Relaxed surfaces of Sn4Si2Se2TeS5 (P1)

Miller indices refer to the conventional cell with roughly a = 6.6 Å, b = 6.8 Å, c = 8.8 Å, alpha = 89.3°, beta = 110.5°, gamma = 90.7°. A slab's termination, or an adsorbate's site, needn't be the most stable one. Unless it was free, the lattice is the bulk crystal's, which may come from another functional.

A (10-1) slab (10 S, 4 Se, 4 Si, 8 Sn and 2 Te atoms), relaxed in r2SCAN+rVV10 with the first 14 atoms held:
28
Lattice="6.7435 0 0 0.2055 9.0015 0 0 0 23.9256" pbc="T T F"
Si 5.309 6.865 9.365
Te 5.403 4.422 10.08
Sn 4.524 1.092 10.215
S 3.592 7.733 10.213
S 0.293 7.78 10.172
Se 1.863 2.056 10.568
Sn 1.574 4.861 10.744
Sn 4.898 6.51 13.182
S 5.327 0.547 13.296
S 0.34 4.048 13.393
S 3.803 4.021 13.681
Sn 1.068 1.424 13.786
Se 2.168 7.145 13.833
Si 2 4.923 14.343
Sn 4.942 3.775 7.228
S 5.44 7.019 7.273
S 0.208 1.56 7.379
S 3.701 1.444 7.667
Sn 1.112 7.941 7.707
Se 2.147 4.618 7.88
Si 1.894 2.396 8.286
Si 5.155 0.37 15.406
Te 5.51 6.947 16.132
S 0.175 1.23 16.221
S 3.429 1.237 16.217
Sn 4.471 3.641 16.207
Sn 1.711 7.623 16.549
Se 1.907 4.641 16.598

A (011) slab (10 S, 4 Se, 4 Si, 8 Sn and 2 Te atoms), relaxed in r2SCAN+rVV10 with the first 10 atoms held:
28
Lattice="6.5646 0 0 3.0907 10.569 0 0 0 24.1148" pbc="T T F"
S 6.004 5.072 10.051
S 7.309 9.682 10.31
Se 0.788 1.844 10.511
Sn 5.112 9.471 11.689
Te 2.857 4.687 12.426
Sn 6.524 3.802 12.45
S 5.771 7.003 12.709
S 4.261 1.208 12.859
Se 8.968 8.534 13.469
Si 3.153 2.645 13.92
Te 2.671 0.553 7.141
S 5.703 2.774 7.437
S 7.282 7.63 7.523
Se 2.311 4.385 8.049
Sn 6.509 0.14 8.292
Si 6.23 9.083 8.577
Si 6.946 3.546 8.929
Sn 3.74 2.392 9.299
S 4.329 8.451 9.389
Sn 8.208 6.627 9.704
Si 6.97 7.685 14.298
S 1.174 1.948 14.369
Sn 3.648 6.391 14.748
Sn 5.085 0.076 15.102
S 6.013 9.224 15.343
S 3.926 3.271 15.793
Se 7.518 6.051 15.853
Sn 1.408 3.354 16.493

A (100) slab (10 S, 4 Se, 4 Si, 8 Sn and 2 Te atoms), relaxed in r2SCAN+rVV10 with the first 10 atoms held:
28
Lattice="6.7435 0 0 0.16 8.8269 0 0 0 26.8095" pbc="T T F"
Sn 1.273 4.288 11.792
Sn 1.62 0.049 11.927
Si 5.354 2.454 12.293
S 0.545 6.469 13.301
S 3.638 2.506 13.505
S 0.339 2.568 13.508
S 4.009 6.253 13.494
Si 2.205 6.458 14.593
Sn 5.104 8.409 14.833
Sn 4.776 4.225 15.122
S 3.871 8.673 7.182
S 0.398 8.643 7.272
Si 2.182 8.651 8.441
Sn 5.353 7.19 8.578
Sn 6.048 1.949 8.777
Se 1.973 1.848 9.581
Se 2.268 6.969 9.933
S 5.534 3.993 10.848
Te 5.415 0.144 11.123
Se 2.365 8.508 15.721
Se 2.18 4.753 16.077
S 5.672 1.711 16.779
Te 5.664 6.794 17.315
Sn 1.456 1.835 17.758
Sn 2.783 7.083 18.159
Si 5.414 0.313 18.354
S 3.582 0.452 19.343
S 0.375 0.474 19.58

A (10-2) slab (15 S, 6 Se, 6 Si, 12 Sn and 3 Te atoms), relaxed in r2SCAN+rVV10 with the first 19 atoms held:
42
Lattice="6.7435 0 0 0.2511 13.0508 0 0 0 27.7511" pbc="T T F"
Sn 4.898 7.731 11.307
Se 2.168 8.595 11.59
Si 5.354 11.351 11.927
S 0.339 12.536 12.218
S 3.638 12.512 12.277
S 0.34 5.646 12.634
S 3.803 5.757 12.902
Si 2 6.862 13.071
Te 5.449 9.516 13.692
Sn 1.62 10.213 14.077
S 5.327 2.499 14.169
Sn 1.068 3.503 14.197
Se 1.909 7.645 15.219
Sn 4.57 6.627 15.353
Sn 4.944 12.803 15.475
Se 1.963 0.616 15.758
Si 5.149 3.372 16.094
S 3.432 4.534 16.444
S 0.133 4.557 16.386
Sn 4.729 2.694 7.335
Se 1.946 3.456 7.396
S 0.125 0.539 8.542
S 3.644 0.68 8.723
Si 1.796 1.737 8.863
Te 5.272 4.552 9.472
Sn 1.407 5.012 9.763
S 5.498 10.456 10.025
Sn 1.216 11.521 9.995
Sn 4.557 1.687 11.032
Se 1.832 2.598 11.016
S 0.455 10.692 16.883
S 3.89 10.954 17.298
Si 2.027 11.998 17.37
Te 5.32 1.571 17.878
Sn 1.506 2.426 17.87
S 5.518 7.408 18.436
Sn 1.254 8.597 18.393
Se 1.846 12.882 19.45
Sn 4.421 11.927 19.687
Si 5.227 8.791 19.894
S 6.918 9.752 20.496
S 3.47 9.503 20.623
